Relaxed crystal structures

CsRbHfO3 (Cmcm), relaxed in r2SCAN+rVV10:
{"group": "Cmcm", "cell": {"a": 6.636, "b": 12.817, "c": 5.913}, "sites": [["Cs", "4c", 0, 0.2522, 0.25], ["Rb", "4c", 0, 0.5868, 0.25], ["Hf", "4c", 0, 0.951, 0.25], ["O", "4c", 0, 0.8016, 0.25], ["O", "8e", 0.197, 0, 0]]}

RbLuO2 (R-3m), relaxed in r2SCAN+rVV10:
{"group": "R-3m", "cell": {"a": 3.386, "c": 19.357}, "sites": [["Rb", "3a", 0, 0, 0], ["Lu", "3b", 0, 0, 0.5], ["O", "6c", 0, 0, 0.2249]]}

Rb3Mg3H2F7 (Pmmm), relaxed in r2SCAN+rVV10:
{"group": "Pmmm", "cell": {"a": 12.161, "b": 4.053, "c": 4.04}, "sites": [["Rb", "1h", 0.5, 0.5, 0.5], ["Rb", "2l", 0.1658, 0.5, 0.5], ["Mg", "1a", 0, 0, 0], ["Mg", "2i", 0.333, 0, 0], ["H", "2j", 0.3329, 0, 0.5], ["F", "1c", 0, 0, 0.5], ["F", "1e", 0, 0.5, 0], ["F", "2k", 0.333, 0.5, 0], ["F", "1b", 0.5, 0, 0], ["F", "2i", 0.1661, 0, 0]]}

Rb3Zn3H2F7 (Pmmm), relaxed in r2SCAN+rVV10:
{"group": "Pmmm", "cell": {"a": 12.573, "b": 4.195, "c": 3.827}, "sites": [["Rb", "1h", 0.5, 0.5, 0.5], ["Rb", "2l", 0.1658, 0.5, 0.5], ["Zn", "1a", 0, 0, 0], ["Zn", "2i", 0.3328, 0, 0], ["H", "2j", 0.3327, 0, 0.5], ["F", "1c", 0, 0, 0.5], ["F", "1e", 0, 0.5, 0], ["F", "2k", 0.333, 0.5, 0], ["F", "1b", 0.5, 0, 0], ["F", "2i", 0.1657, 0, 0]]}

Rb2Hg3Cl4 (I4/mmm), relaxed in r2SCAN:
{"group": "I4/mmm", "cell": {"a": 4.601, "c": 28.478}, "sites": [["Hg", "2a", 0, 0, 0], ["Hg", "4e", 0, 0, 0.0916], ["Cl", "4e", 0, 0, 0.1874], ["Rb", "4e", 0, 0, 0.3075], ["Cl", "4e", 0, 0, 0.4129]]}

Rb3Hg3Cl5 (P2/m), relaxed in r2SCAN+rVV10:
{"group": "P2/m", "cell": {"a": 4.271, "b": 6.206, "c": 14.336, "beta": 89.72}, "sites": [["Hg", "1a", 0, 0, 0], ["Hg", "2m", 0.3193, 0, 0.1546], ["Cl", "2m", 0.6919, 0, 0.2813], ["Rb", "1e", 0.5, 0.5, 0], ["Rb", "2n", 0.5025, 0.5, 0.342], ["Cl", "2n", 0.012, 0.5, 0.1594], ["Cl", "1f", 0, 0.5, 0.5]]}

RbBaOF (P4/mmm), relaxed in r2SCAN+rVV10:
{"group": "P4/mmm", "cell": {"a": 3.857, "c": 5.691}, "sites": [["Ba", "1a", 0, 0, 0], ["O", "1c", 0.5, 0.5, 0], ["Rb", "1d", 0.5, 0.5, 0.5], ["F", "1b", 0, 0, 0.5]]}

RbMgSF (P3m1), relaxed in r2SCAN:
{"group": "P3m1", "cell": {"a": 4.067, "c": 6.557}, "sites": [["Mg", "1a", 0, 0, 0], ["F", "1a", 0, 0, 0.2869], ["Rb", "1c", "2/3", "1/3", 0.4959], ["S", "1b", "1/3", "2/3", 0.879]]}

RbMgSF (P63mc), relaxed in r2SCAN+rVV10:
{"group": "P6_3mc", "cell": {"a": 4.067, "c": 12.907}, "sites": [["Mg", "2a", 0, 0, 0], ["F", "2a", 0, 0, 0.1453], ["Rb", "2b", "1/3", "2/3", 0.2468], ["S", "2b", "1/3", "2/3", 0.9403]]}

RbZnSF (P63mc), relaxed in r2SCAN:
{"group": "P6_3mc", "cell": {"a": 3.933, "c": 13.11}, "sites": [["Zn", "2a", 0, 0, 0], ["F", "2a", 0, 0, 0.1491], ["Rb", "2b", "1/3", "2/3", 0.2525], ["S", "2b", "1/3", "2/3", 0.9505]]}

RbMgSF (Cmcm), relaxed in r2SCAN+rVV10:
{"group": "Cmcm", "cell": {"a": 4.157, "b": 13.539, "c": 6.408}, "sites": [["Rb", "4c", 0, 0.3622, 0.25], ["Mg", "4c", 0, 0.0835, 0.25], ["S", "4c", 0, 0.6692, 0.25], ["F", "4a", 0, 0, 0]]}

RbMgSF (I-4m2), relaxed in r2SCAN+rVV10:
{"group": "I-4m2", "cell": {"a": 4.265, "c": 16.829}, "sites": [["Mg", "2a", 0, 0, 0], ["Mg", "2c", 0, 0.5, 0.25], ["F", "4f", 0, 0.5, 0.0014], ["S", "4e", 0, 0, 0.1676], ["Rb", "4e", 0, 0, 0.3933]]}
